Relaxed crystal structures

K3FeO4 (I-42m), relaxed in r2SCAN:
{"group": "I-42m", "cell": {"a": 6.516, "c": 7.009}, "sites": [["Fe", "2a", 0, 0, 0], ["K", "2b", 0, 0, 0.5], ["K", "4d", 0, 0.5, 0.25], ["O", "8i", 0.1428, 0.1428, 0.1561]]}

Ra2FeO4 (I4/mmm), relaxed in r2SCAN:
{"group": "I4/mmm", "cell": {"a": 4.076, "c": 13.473}, "sites": [["Ra", "4e", 0, 0, 0.3587], ["Fe", "2a", 0, 0, 0], ["O", "4c", 0, 0.5, 0], ["O", "4e", 0, 0, 0.1388]]}

Ra3GeO5 (I4/mcm), no spin, relaxed in r2SCAN:
{"group": "I4/mcm", "cell": {"a": 7.559, "c": 11.817}, "sites": [["Ra", "4a", 0, 0, 0.25], ["Ra", "8h", 0.1831, 0.6831, 0], ["Ge", "4b", 0, 0.5, 0.25], ["O", "4c", 0, 0, 0], ["O", "16l", 0.1315, 0.6315, 0.3404]]}

Ra3FeO5 (I422), relaxed in r2SCAN:
{"group": "I422", "cell": {"a": 7.494, "c": 12.062}, "sites": [["Ra", "2a", 0, 0, 0], ["Ra", "2b", 0, 0, 0.5], ["Ra", "8j", 0.1803, 0.6803, 0.25], ["Fe", "4c", 0, 0.5, 0], ["O", "4e", 0, 0, 0.2278], ["O", "16k", 0.1105, 0.3539, 0.4054]]}
